Relaxed structures from a DFT study of the intrinsic stacking fault on (111) in a random zinc-blende In0.25Ga0.75P alloy

They can include metastable forms and reference structures, such as a clean host or a free molecule. Learned potentials proposed many of the starting structures, and made any amorphous part.

The alloy (54 Ga, 18 In and 72 P atoms), relaxed in r2SCAN:
144
Lattice="11.8057 -6.816 0 0 13.6321 0 0 -2.272 19.3069" pbc="T T T"
In 0.052 11.403 0.349
Ga 9.865 -5.625 0.388
Ga 3.941 -2.292 0.406
In 7.862 -2.295 0.391
Ga 1.981 1.148 0.394
Ga 5.79 1.124 0.391
In 9.818 1.104 0.365
Ga 0.066 4.508 0.427
Ga 3.914 4.558 0.422
Ga 2.076 7.894 0.365
Ga 5.88 7.939 0.428
Ga 7.77 4.614 0.451
P 2.131 7.863 2.732
P 9.863 -5.484 2.751
P 3.946 -2.298 2.809
P 5.729 1.023 2.757
P 1.968 1.134 2.785
P 0.027 4.55 2.828
P 3.914 4.552 2.805
P 7.735 4.627 2.788
P 5.901 7.969 2.809
P 7.875 -2.276 2.925
P 9.818 1.001 2.866
P 0.112 11.426 2.852
Ga 7.849 -4.545 3.593
Ga 5.893 -1.188 3.615
Ga 2.028 -1.113 3.621
In 7.76 2.242 3.608
Ga 0.057 2.296 3.587
Ga 3.894 2.297 3.563
Ga 1.984 5.667 3.611
Ga 5.829 5.724 3.629
In 9.821 5.782 3.605
In 0.082 9.029 3.614
Ga 3.962 9.083 3.599
Ga 9.859 -1.193 3.674
P 3.938 2.406 5.941
P 7.779 -4.633 5.959
P 1.889 -1.211 5.994
P 6.009 -1.229 5.981
P 9.867 -1.028 6.042
P 0.142 2.214 5.961
P 1.967 5.709 6.003
P 5.875 5.693 6.026
P 3.914 9.076 5.985
P 7.726 2.241 6.118
P 9.793 5.811 6.114
P 0.091 9.019 6.123
Ga 5.883 -3.476 6.74
In 9.854 -3.448 6.803
Ga 0.004 -0.009 6.81
In 3.962 0.018 6.777
Ga 7.866 0.002 6.834
Ga 1.999 3.464 6.768
Ga 3.925 6.83 6.807
Ga 1.983 10.196 6.822
In 9.824 3.414 6.901
Ga 5.853 3.458 6.851
Ga 0.037 6.805 6.878
Ga 7.8 6.82 6.86
P 5.914 -3.559 9.1
P 2.009 3.551 9.148
P 11.736 -6.907 9.18
P 7.883 0.117 9.208
P 5.895 3.465 9.239
P 3.93 6.847 9.196
P 7.846 6.802 9.244
P 1.859 10.173 9.19
P 9.973 -3.515 9.319
P 11.79 0.009 9.262
P 4.077 0.067 9.278
P 9.804 3.422 9.415
Ga 9.839 -5.773 10.038
In 7.879 -2.283 10.032
In 1.952 1.172 10.033
Ga 0.048 4.564 9.986
Ga 3.958 4.614 9.992
Ga 1.968 7.947 10.012
Ga 5.898 7.912 10.026
In 3.939 -2.322 10.071
Ga 5.951 1.224 10.069
Ga 9.833 1.154 10.067
Ga 11.787 4.518 10.063
Ga 7.839 4.572 10.083
P 0.018 4.532 12.334
P 9.851 -5.845 12.422
P 9.715 1.19 12.448
P 4.047 4.636 12.374
P 2.11 8.033 12.401
P 5.94 7.988 12.433
P 7.716 -2.221 12.548
P 1.958 0.991 12.547
P 5.849 1.173 12.471
P 7.855 4.571 12.476
P 0.033 11.32 12.456
P 3.932 -2.289 12.602
Ga 7.787 0.034 13.245
Ga 5.906 3.44 13.219
Ga 9.834 3.451 13.197
Ga 4.008 6.853 13.233
Ga 11.8 -6.898 13.294
Ga 5.853 -3.434 13.335
In 9.806 -3.45 13.291
Ga 3.931 -0.037 13.307
In 2.038 3.395 13.306
Ga 7.857 6.825 13.253
In 0.033 6.861 13.27
Ga 1.978 10.224 13.31
P 7.845 -0.116 15.595
P 5.801 3.471 15.589
P 9.95 3.499 15.57
P 3.966 6.807 15.635
P 7.877 7.01 15.64
P 11.798 -6.79 15.675
P 5.851 -3.435 15.715
P 3.789 -0.1 15.685
P 1.95 10.178 15.707
P 9.869 -3.384 15.838
P 1.994 3.377 15.834
P 0.152 6.721 15.805
Ga 9.875 -5.652 16.491
Ga 3.886 -2.326 16.495
Ga 7.818 -2.317 16.457
Ga 1.938 1.108 16.535
In 5.838 1.113 16.512
In 9.853 1.138 16.468
Ga 3.93 4.573 16.5
In 7.873 4.625 16.478
Ga 2.056 7.924 16.495
Ga 5.87 7.956 16.483
Ga 0.042 11.416 16.458
Ga 0.06 4.493 16.578
P 7.698 -2.214 18.804
P 0.013 -2.125 18.832
P 9.957 -5.697 18.853
P 3.88 -2.31 18.882
P 2.004 1.119 18.928
P 0.133 4.472 18.927
P 4.001 4.504 18.879
P 2.09 7.86 18.861
P 5.803 7.867 18.862
P 5.852 1.142 19.04
P 9.692 1.244 18.975
P 7.872 4.597 19.018

The alloy (54 Ga, 18 In and 72 P atoms), relaxed in r2SCAN:
144
Lattice="11.8057 -6.816 0 0 13.6321 0 1.9676 1.136 19.307" pbc="T T T"
In 0.047 11.407 0.349
Ga 9.868 -5.621 0.387
In 7.867 -2.29 0.387
Ga 5.796 1.13 0.389
In 9.826 1.1 0.365
Ga 1.985 1.15 0.394
Ga 0.074 4.506 0.428
Ga 3.922 4.553 0.423
Ga 2.077 7.896 0.368
Ga 5.876 7.946 0.428
Ga 3.942 11.344 0.406
Ga 7.764 4.611 0.451
P 2.13 7.862 2.736
P 9.862 8.146 2.749
P 11.834 -2.269 2.826
P 5.729 1.023 2.753
P 1.967 1.132 2.785
P 3.918 4.548 2.804
P 7.733 4.622 2.789
P 5.895 7.97 2.811
P 3.94 11.331 2.811
P 7.871 -2.278 2.92
P 9.82 0.998 2.865
P 11.914 4.606 2.855
Ga 11.862 -4.523 3.584
Ga 5.888 -1.188 3.607
In 7.76 2.237 3.605
In 11.888 2.21 3.625
Ga 3.893 2.295 3.562
Ga 1.987 5.664 3.608
Ga 5.831 5.724 3.631
In 9.819 5.781 3.606
Ga 3.958 9.082 3.611
Ga 7.848 9.085 3.591
Ga 2.022 12.519 3.625
Ga 9.857 -1.198 3.663
P 3.933 2.412 5.938
P 11.944 -4.6 5.955
P 6.001 -1.224 5.971
P 9.86 -1.03 6.026
P 1.968 5.71 5.999
P 5.882 5.695 6.028
P 7.783 8.999 5.957
P 3.913 9.076 6.002
P 1.882 12.426 6.001
P 7.724 2.238 6.114
P 11.899 2.197 6.137
P 9.8 5.812 6.116
Ga 5.89 10.162 6.734
In 9.856 -3.442 6.799
In 3.957 0.026 6.773
Ga 7.86 -0.004 6.821
Ga 1.988 3.466 6.76
Ga 5.85 3.458 6.845
Ga 3.929 6.82 6.818
Ga 11.808 6.819 6.826
Ga 1.981 10.203 6.839
Ga 11.832 -0.03 6.872
In 9.82 3.411 6.897
Ga 7.811 6.82 6.863
P 1.986 3.544 9.137
P 5.931 10.085 9.091
P 7.875 0.102 9.192
P 5.885 3.455 9.232
P 11.729 6.747 9.204
P 3.929 6.823 9.21
P 7.859 6.8 9.248
P 1.85 10.182 9.21
P 9.975 -3.504 9.314
P 11.766 -0.026 9.253
P 4.069 0.081 9.273
P 9.785 3.411 9.41
Ga 11.851 -2.275 10.044
Ga 9.82 1.137 10.047
Ga 3.934 4.567 9.998
Ga 1.937 7.924 9.955
Ga 5.907 7.918 9.993
In 3.957 11.323 10.05
In 7.895 -2.28 10.061
In 1.958 1.187 10.064
Ga 5.959 1.214 10.062
Ga 11.751 4.534 10.058
Ga 7.819 4.563 10.079
Ga 9.832 7.895 10.071
P 1.974 7.946 12.311
P 11.835 -2.415 12.424
P 9.703 1.173 12.422
P 3.923 4.398 12.382
P 11.694 4.624 12.442
P 6.017 8.045 12.376
P 5.914 1.138 12.463
P 7.787 4.576 12.471
P 9.841 7.955 12.473
P 7.908 -2.245 12.592
P 1.991 1.103 12.591
P 4.091 11.431 12.57
Ga 9.755 3.427 13.178
Ga 7.874 6.844 13.215
Ga 9.858 -3.414 13.27
Ga 3.985 0.029 13.327
Ga 7.828 0.017 13.306
In 11.768 -0.025 13.287
Ga 1.984 3.364 13.287
Ga 5.869 3.368 13.253
In 3.999 6.779 13.253
Ga 11.794 6.854 13.262
Ga 5.982 10.232 13.321
In 1.977 10.258 13.3
P 9.813 3.282 15.544
P 5.74 3.309 15.642
P 7.774 6.879 15.587
P 11.915 6.9 15.619
P 9.866 -3.224 15.656
P 3.943 -0.031 15.721
P 7.82 0 15.694
P 1.976 3.455 15.67
P 5.941 10.197 15.696
P 11.831 0.031 15.833
P 3.96 6.777 15.798
P 2.113 10.125 15.829
Ga 7.852 -2.254 16.474
Ga 11.855 -2.236 16.493
Ga 5.864 1.101 16.503
Ga 9.785 1.101 16.451
Ga 2.023 1.205 16.454
Ga 3.913 4.524 16.534
In 7.803 4.508 16.474
In 11.805 4.53 16.477
Ga 5.895 7.959 16.511
In 9.835 8.03 16.503
Ga 4.024 11.336 16.504
Ga 2.031 7.893 16.573
P 9.671 1.2 18.799
P 1.985 1.29 18.83
P 11.932 -2.284 18.854
P 5.855 1.106 18.886
P 3.981 4.529 18.926
P 2.108 7.874 18.924
P 5.967 7.905 18.886
P 4.054 11.274 18.869
P 7.776 11.286 18.858
P 7.822 4.548 19.014
P 11.656 4.649 18.982
P 9.837 8.007 19.034

The alloy (54 Ga, 18 In and 72 P atoms), relaxed in r2SCAN:
144
Lattice="11.8057 -6.816 0 0 13.6321 0 -1.9676 1.136 19.3068" pbc="T T T"
In 0.043 11.403 0.347
Ga 9.868 -5.623 0.39
In 7.867 -2.295 0.385
Ga 1.983 1.149 0.39
Ga 5.789 1.128 0.396
In 9.825 1.108 0.365
Ga 0.07 4.511 0.427
Ga 3.92 4.556 0.421
Ga 2.078 7.895 0.366
Ga 5.877 7.942 0.425
Ga 3.937 11.343 0.407
Ga 7.769 4.605 0.458
P 2.133 7.861 2.733
P 9.864 -5.485 2.752
P 5.729 1.022 2.761
P 1.97 1.131 2.781
P 3.921 4.549 2.803
P 0.03 4.551 2.826
P 7.737 4.619 2.796
P 5.9 7.968 2.807
P 3.942 11.331 2.809
P 7.875 -2.277 2.92
P 9.819 1.002 2.866
P 0.107 11.421 2.851
Ga 5.889 -1.191 3.611
Ga 2.022 -1.115 3.617
In 7.76 2.237 3.622
Ga 0.06 2.296 3.58
Ga 3.892 2.296 3.563
Ga 1.99 5.664 3.606
Ga 5.832 5.724 3.631
In 9.82 5.781 3.609
In 0.083 9.025 3.622
Ga 3.963 9.081 3.604
Ga 7.848 9.088 3.591
Ga 9.859 -1.193 3.667
P 3.931 2.41 5.94
P 5.998 -1.227 5.978
P 9.862 -1.024 6.033
P 0.143 2.218 5.951
P 1.972 5.707 5.996
P 5.878 5.7 6.029
P 7.777 9.005 5.957
P 3.914 9.074 5.992
P 1.876 12.421 5.988
P 7.72 2.244 6.134
P 9.792 5.82 6.119
P 0.086 9.014 6.133
Ga 5.882 10.159 6.745
In 9.858 -3.442 6.787
Ga 0.002 0.003 6.814
In 3.946 0.02 6.768
Ga 7.856 -0.005 6.831
Ga 1.993 3.466 6.766
Ga 3.926 6.824 6.819
Ga 1.982 10.196 6.818
In 9.823 3.422 6.907
Ga 5.839 3.467 6.852
Ga 0.042 6.788 6.87
Ga 7.802 6.831 6.868
P 1.996 3.545 9.148
P 5.92 10.076 9.107
P 7.874 0.102 9.203
P 5.87 3.474 9.24
P -0.005 6.793 9.249
P 3.927 6.833 9.214
P 1.864 10.175 9.183
P -0.069 13.56 9.186
P 9.985 -3.512 9.299
P 4.053 0.07 9.267
P 7.851 6.816 9.254
P 9.805 3.43 9.424
In 7.901 -2.299 10.041
Ga 9.851 1.138 9.999
Ga 5.934 1.224 10.033
Ga 0.047 4.538 10.031
Ga 3.92 4.597 10.034
Ga 1.959 7.947 9.994
Ga 5.892 7.914 10.036
Ga -0.006 11.353 10.049
In 1.947 1.185 10.07
Ga 7.819 4.577 10.066
Ga 9.846 7.884 10.056
In 3.944 11.316 10.065
P 9.845 1.101 12.346
P 5.779 1.204 12.412
P 0.011 4.389 12.406
P 3.858 4.573 12.442
P 7.731 4.624 12.445
P 2.087 8.042 12.376
P 5.897 7.976 12.446
P 0.16 11.44 12.429
P 9.864 7.889 12.452
P 7.877 -2.422 12.563
P 3.991 -2.247 12.595
P 1.958 1.132 12.601
Ga 5.81 3.437 13.2
In 9.861 3.452 13.243
Ga 3.948 6.84 13.199
Ga 7.858 6.866 13.214
Ga 9.869 -3.493 13.265
Ga 0.013 -0.001 13.32
Ga 3.913 0.016 13.313
In 7.818 -0.009 13.329
Ga 1.949 3.381 13.293
In 0.077 6.771 13.272
Ga 2.036 10.247 13.281
Ga 5.901 10.2 13.331
P 5.874 3.285 15.559
P 3.839 6.876 15.575
P 7.984 6.911 15.581
P 9.857 -3.381 15.658
P 5.915 -3.236 15.699
P 3.897 -0.005 15.702
P 1.816 3.319 15.672
P 1.991 10.206 15.668
P -0.012 13.587 15.714
P 9.988 3.314 15.786
P 0.025 6.775 15.809
P 7.891 0.034 15.864
In 7.879 4.54 16.45
Ga 9.888 -5.619 16.458
Ga 7.925 -2.247 16.488
Ga 1.925 1.092 16.487
Ga 5.847 1.105 16.474
Ga -0.024 4.52 16.542
In 3.875 4.518 16.495
Ga 1.961 7.966 16.498
In 5.903 8.01 16.507
Ga 0.078 11.331 16.502
Ga 3.901 11.375 16.483
Ga 9.903 1.089 16.568
P 9.851 -5.53 18.831
P 5.731 1.201 18.816
P 7.999 -2.289 18.852
P 1.915 1.102 18.878
P 0.04 4.53 18.931
P -1.829 7.882 18.92
P 2.033 7.907 18.877
P 0.116 11.271 18.866
P 3.833 11.284 18.863
P 3.887 4.548 19.029
P 7.72 4.651 18.961
P 5.903 7.998 19.038

The alloy (54 Ga, 18 In and 72 P atoms), relaxed in r2SCAN:
144
Lattice="11.8057 -6.816 0 0 13.6321 0 1.9676 1.136 19.3059" pbc="T T T"
Ga 9.868 -5.623 0.401
In 7.849 -2.307 0.407
Ga 5.79 1.128 0.405
In 9.829 1.1 0.357
Ga 1.992 1.161 0.394
Ga 0.081 4.516 0.423
Ga 3.926 4.557 0.43
Ga 7.768 4.609 0.448
Ga 2.069 7.894 0.361
Ga 5.862 7.925 0.426
Ga 3.92 11.337 0.403
In 0.049 11.42 0.355
P 2.128 7.862 2.728
P 11.839 -2.262 2.822
P 5.73 1.023 2.767
P 1.972 1.138 2.785
P 3.923 4.55 2.811
P 7.736 4.622 2.787
P 5.893 7.961 2.809
P 9.862 8.145 2.762
P 3.933 11.332 2.809
P 7.87 -2.282 2.938
P 9.826 0.998 2.858
P 11.916 4.612 2.86
Ga 11.865 -4.516 3.582
Ga 5.882 -1.192 3.615
In 7.769 2.237 3.604
In 11.888 2.213 3.621
Ga 3.895 2.297 3.571
Ga 1.989 5.667 3.608
Ga 5.835 5.721 3.637
In 9.818 5.779 3.616
Ga 3.956 9.08 3.601
Ga 7.842 9.08 3.598
Ga 2.023 12.525 3.629
Ga 9.861 -1.194 3.666
P 3.937 2.406 5.946
P 11.948 -4.593 5.954
P 5.996 -1.23 5.981
P 9.867 -1.025 6.031
P 1.969 5.709 5.999
P 5.884 5.691 6.032
P 7.773 8.996 5.964
P 3.907 9.071 5.989
P 1.879 12.43 6.003
P 7.736 2.24 6.114
P 11.896 2.2 6.132
P 9.795 5.816 6.127
Ga 5.875 10.152 6.742
In 9.852 -3.442 6.788
In 3.954 0.021 6.788
Ga 7.862 -0.004 6.818
Ga 1.997 3.467 6.766
Ga 5.86 3.452 6.842
Ga 3.929 6.819 6.809
Ga 11.806 6.828 6.825
Ga 1.98 10.202 6.827
Ga 11.844 -0.021 6.881
In 9.828 3.418 6.914
Ga 7.804 6.822 6.88
P 2.006 3.551 9.145
P 5.908 10.066 9.102
P 7.885 0.109 9.188
P 5.908 3.451 9.225
P 3.933 6.82 9.199
P 11.731 6.766 9.2
P 1.859 10.183 9.194
P 9.97 -3.494 9.302
P 11.796 -0.007 9.268
P 4.07 0.073 9.29
P 7.854 6.804 9.269
P 9.817 3.431 9.431
In 7.876 -2.283 10.019
Ga 11.853 -2.266 10.009
Ga 9.838 1.149 10.029
Ga 3.968 4.574 9.989
Ga 1.974 7.942 9.98
Ga 5.888 7.898 10.021
In 1.958 1.193 10.064
Ga 5.962 1.213 10.055
Ga 7.838 4.56 10.083
Ga 11.793 4.557 10.059
Ga 9.828 7.909 10.064
In 3.942 11.315 10.071
P 2.09 8.018 12.34
P 11.822 -2.39 12.361
P 5.904 1.117 12.443
P 9.725 1.162 12.38
P 4.075 4.463 12.362
P 11.841 4.723 12.43
P 5.883 7.931 12.414
P 7.7 -2.356 12.527
P 7.855 4.556 12.462
P 9.816 7.973 12.451
P 2.006 1.165 12.587
P 3.925 11.368 12.596
Ga 7.819 2.276 13.225
In 11.809 2.314 13.237
In 2.038 5.655 13.245
Ga 5.904 5.688 13.223
Ga 9.816 5.719 13.17
Ga 7.81 9.041 13.243
Ga 11.812 -4.571 13.256
In 9.796 -1.193 13.298
Ga 5.862 -1.119 13.312
Ga 3.995 2.274 13.27
Ga 3.979 9.095 13.276
Ga 2.001 12.552 13.322
P 9.814 5.686 15.52
P 11.922 -4.459 15.632
P 7.855 2.12 15.606
P 5.764 5.751 15.611
P 7.73 9.135 15.625
P 5.907 -1.124 15.692
P 4.007 2.319 15.67
P 3.905 9.089 15.67
P 2.103 12.582 15.698
P 9.838 -1.215 15.835
P 11.815 2.093 15.773
P 1.991 5.665 15.779
Ga 2.045 1.223 16.446
Ga 7.812 -2.29 16.496
Ga 11.857 -2.265 16.52
Ga 5.89 1.107 16.487
Ga 9.789 1.061 16.481
Ga 3.936 4.549 16.522
In 7.802 4.507 16.473
In 11.827 4.533 16.472
Ga 2.023 7.9 16.519
Ga 5.848 7.963 16.467
In 9.834 8.013 16.49
Ga 3.992 11.345 16.461
P 9.661 1.186 18.832
P 1.99 1.306 18.833
P 4.033 11.265 18.844
P 11.931 -2.282 18.883
P 5.855 1.103 18.882
P 3.993 4.541 18.925
P 2.109 7.881 18.888
P 5.948 7.897 18.863
P 7.75 11.265 18.881
P 7.821 4.545 19.019
P 11.664 4.655 18.984
P 9.837 8.006 19.03

The alloy (54 Ga, 18 In and 72 P atoms), relaxed in r2SCAN:
144
Lattice="11.8057 -6.816 0 0 13.6321 0 -1.9676 1.136 19.3092" pbc="T T T"
Ga 9.862 -5.618 0.389
In 7.851 -2.301 0.399
Ga 5.801 1.117 0.391
In 9.82 1.107 0.358
Ga 1.989 1.152 0.401
Ga 0.058 4.518 0.415
Ga 3.925 4.557 0.442
Ga 7.78 4.606 0.445
Ga 2.055 7.902 0.364
Ga 5.871 7.94 0.436
Ga 3.928 11.346 0.4
In 0.033 11.419 0.364
P 2.12 7.863 2.731
P 9.861 -5.481 2.752
P 5.732 1.016 2.757
P 1.973 1.134 2.79
P 3.923 4.549 2.82
P 0.025 4.557 2.817
P 7.742 4.623 2.785
P 5.897 7.966 2.816
P 3.937 11.332 2.806
P 7.869 -2.279 2.932
P 9.818 1.002 2.858
P 0.103 11.428 2.867
Ga 5.884 -1.192 3.617
Ga 2.024 -1.111 3.627
In 7.762 2.239 3.606
Ga 0.058 2.303 3.576
Ga 3.9 2.293 3.571
Ga 1.985 5.667 3.607
Ga 5.839 5.721 3.637
In 9.816 5.789 3.615
In 0.077 9.028 3.624
Ga 3.954 9.08 3.6
Ga 7.846 9.084 3.601
Ga 9.858 -1.192 3.665
P 0.145 2.225 5.947
P 3.946 2.406 5.948
P 6 -1.231 5.983
P 9.867 -1.027 6.03
P 1.972 5.708 5.999
P 5.89 5.69 6.036
P 7.778 8.995 5.967
P 3.91 9.069 5.989
P 1.886 12.428 6
P 7.735 2.238 6.115
P 9.795 5.819 6.124
P 0.094 9.012 6.133
Ga 5.877 10.152 6.741
In 9.854 -3.444 6.791
Ga 0.003 0.012 6.81
In 3.958 0.022 6.792
Ga 7.864 -0.006 6.82
Ga 2.002 3.464 6.761
Ga 3.933 6.817 6.813
Ga 1.982 10.202 6.824
In 9.829 3.418 6.899
Ga 5.865 3.453 6.858
Ga 0.039 6.791 6.879
Ga 7.806 6.822 6.886
P 2.004 3.544 9.138
P 5.903 10.068 9.101
P 7.886 0.106 9.189
P 5.915 3.453 9.248
P 3.935 6.818 9.206
P 1.857 10.184 9.19
P -0.078 13.577 9.18
P 9.963 -3.503 9.305
P 4.069 0.081 9.295
P -0.014 6.8 9.265
P 7.852 6.801 9.278
P 9.819 3.425 9.412
In 7.871 -2.285 10.022
Ga 9.84 1.149 10.024
Ga 0.045 4.536 10.002
Ga 3.961 4.569 9.999
Ga 1.968 7.941 9.968
Ga 5.89 7.907 10.031
Ga -0.02 11.373 10.04
In 1.944 1.187 10.057
Ga 5.97 1.21 10.067
Ga 7.86 4.558 10.1
Ga 9.833 7.895 10.062
In 3.938 11.322 10.065
P 2.078 8.022 12.325
P 9.737 1.168 12.374
P 0.018 4.404 12.353
P 4.061 4.453 12.373
P 5.895 7.948 12.426
P 0.026 11.539 12.407
P 9.833 -5.677 12.45
P 7.706 -2.356 12.532
P 5.918 1.106 12.458
P 7.899 4.554 12.486
P 3.919 -2.253 12.59
P 1.979 1.146 12.579
Ga 3.974 2.235 13.239
In 2.013 5.665 13.235
Ga 5.925 5.68 13.162
Ga 7.857 9.042 13.243
In 0.005 9.151 13.236
In 9.812 -1.188 13.271
Ga 1.974 -1.102 13.314
Ga 5.861 -1.135 13.333
Ga -0.003 2.236 13.286
Ga 7.838 2.268 13.251
Ga 9.858 5.728 13.253
Ga 3.958 9.106 13.254
P 5.867 5.695 15.513
P 7.996 -4.481 15.62
P 3.925 2.133 15.616
P 7.88 2.106 15.644
P 9.983 5.766 15.649
P 3.798 9.14 15.633
P 5.894 -1.193 15.721
P 0.045 2.32 15.682
P 1.961 12.496 15.693
P 9.864 -1.146 15.799
P 1.826 5.758 15.758
P -0.028 9.106 15.778
Ga 5.872 1.069 16.438
In 7.897 4.532 16.421
Ga 9.908 -5.611 16.456
Ga 7.904 -2.262 16.475
Ga 1.948 1.105 16.469
Ga 9.865 1.097 16.515
In 3.886 4.505 16.515
Ga 1.924 7.985 16.531
In 5.902 8.016 16.492
Ga 0.046 11.365 16.495
Ga 3.889 11.356 16.475
Ga -0.02 4.54 16.569
P 9.856 -5.516 18.84
P 5.739 1.182 18.797
P 7.979 -2.284 18.851
P 1.919 1.108 18.872
P 7.73 4.65 18.945
P -1.844 7.886 18.887
P 2.018 7.91 18.91
P 0.093 11.283 18.87
P 3.822 11.274 18.867
P 0.045 4.537 18.959
P 3.893 4.541 19.05
P 5.899 8.005 19.032

The alloy (54 Ga, 18 In and 72 P atoms), relaxed in r2SCAN:
144
Lattice="11.8057 -6.816 0 0 13.6321 0 0 -2.272 19.3051" pbc="T T T"
In 9.82 1.086 0.35
Ga 9.857 -5.606 0.39
Ga 3.937 -2.291 0.418
In 7.858 -2.314 0.405
Ga 5.793 1.114 0.393
Ga 1.992 1.17 0.389
Ga 0.07 4.508 0.417
Ga 3.921 4.555 0.43
Ga 2.072 7.887 0.366
Ga 5.873 7.934 0.426
In 0.044 11.42 0.371
Ga 7.768 4.614 0.457
P 2.126 7.858 2.732
P 9.858 -5.477 2.753
P 3.943 -2.299 2.818
P 5.733 1.019 2.76
P 1.975 1.142 2.782
P 3.918 4.548 2.811
P 0.029 4.55 2.818
P 7.735 4.626 2.794
P 5.896 7.965 2.809
P 7.873 -2.283 2.936
P 9.822 0.993 2.853
P 0.108 11.428 2.873
Ga 7.843 -4.549 3.602
Ga 5.89 -1.189 3.622
Ga 2.026 -1.105 3.626
In 7.768 2.237 3.605
Ga 0.059 2.3 3.578
Ga 3.9 2.296 3.571
Ga 1.985 5.664 3.609
Ga 5.831 5.723 3.636
In 9.817 5.789 3.612
In 0.078 9.025 3.62
Ga 3.957 9.079 3.602
Ga 9.861 -1.195 3.669
P 0.143 2.226 5.949
P 3.943 2.409 5.946
P 7.775 -4.631 5.966
P 1.883 -1.199 6
P 6.003 -1.227 5.988
P 9.868 -1.024 6.036
P 1.969 5.709 6
P 5.884 5.694 6.032
P 3.909 9.072 5.989
P 7.736 2.238 6.117
P 9.794 5.82 6.122
P 0.089 9.013 6.131
Ga 5.876 -3.478 6.744
In 9.854 -3.442 6.792
Ga 0 0.014 6.813
In 3.957 0.023 6.787
Ga 7.865 -0.004 6.834
Ga 2 3.466 6.763
Ga 5.864 3.455 6.849
Ga 3.929 6.82 6.811
Ga 1.978 10.202 6.82
In 9.828 3.419 6.908
Ga 0.039 6.793 6.885
Ga 7.804 6.826 6.874
P 5.903 -3.568 9.103
P 2.008 3.544 9.142
P 11.725 -6.869 9.184
P 7.886 0.103 9.209
P 5.913 3.451 9.236
P 3.934 6.82 9.201
P 1.851 10.176 9.185
P 9.97 -3.501 9.306
P 11.796 -0.017 9.274
P 4.066 0.07 9.289
P 7.852 6.809 9.26
P 9.813 3.424 9.426
In 7.874 -2.297 10.03
Ga 9.846 1.145 10.044
Ga 0.052 4.537 10.013
Ga 3.967 4.574 9.988
Ga 11.785 4.558 10.037
Ga 1.972 7.938 9.981
Ga 5.89 7.9 10.026
Ga 9.827 -5.731 10.062
In 3.929 -2.321 10.059
In 1.948 1.185 10.055
Ga 5.957 1.209 10.064
Ga 7.847 4.575 10.082
P 2.088 8.018 12.342
P 9.744 1.169 12.399
P 0.024 4.407 12.366
P 4.069 4.468 12.36
P 5.89 7.934 12.423
P 0.029 11.552 12.402
P 9.817 -5.67 12.451
P 7.698 -2.383 12.54
P 5.893 1.115 12.453
P 7.875 4.589 12.461
P 3.903 -2.269 12.582
P 1.984 1.152 12.576
Ga 3.957 2.274 13.248
Ga 7.819 2.309 13.172
Ga 5.905 5.689 13.217
Ga 9.848 5.728 13.223
In 0.026 9.17 13.243
Ga 7.829 -4.62 13.282
Ga 11.799 -4.592 13.275
In 9.799 -1.208 13.279
Ga 1.98 -1.091 13.319
Ga 5.846 -1.145 13.29
In 2.03 5.656 13.252
Ga 3.979 9.095 13.272
P 7.854 2.287 15.522
P 3.816 2.361 15.631
P 5.763 5.744 15.602
P 9.972 5.754 15.606
P 7.859 -4.632 15.685
P 5.879 -1.268 15.654
P 2.019 -1.097 15.702
P 0.009 2.269 15.666
P 3.942 9.076 15.666
P 9.849 -1.309 15.807
P 1.936 5.699 15.786
P 0.156 9.179 15.784
Ga 9.883 -5.664 16.448
Ga 7.819 -2.372 16.452
Ga 3.916 -2.318 16.48
In 5.846 1.119 16.503
In 9.86 1.134 16.49
Ga 1.952 1.157 16.486
Ga 0.044 4.473 16.527
Ga 3.898 4.569 16.491
In 7.869 4.623 16.47
Ga 5.86 7.941 16.471
Ga 2.043 7.95 16.522
Ga 0.07 11.452 16.488
P 9.959 -5.682 18.829
P 7.692 -2.243 18.809
P 3.881 -2.312 18.878
P 0.014 -2.097 18.862
P 2.016 1.142 18.901
P 0.14 4.459 18.893
P 3.995 4.491 18.879
P 2.076 7.864 18.891
P 5.793 7.863 18.862
P 5.856 1.135 19.039
P 9.693 1.241 19.001
P 7.87 4.6 19.016
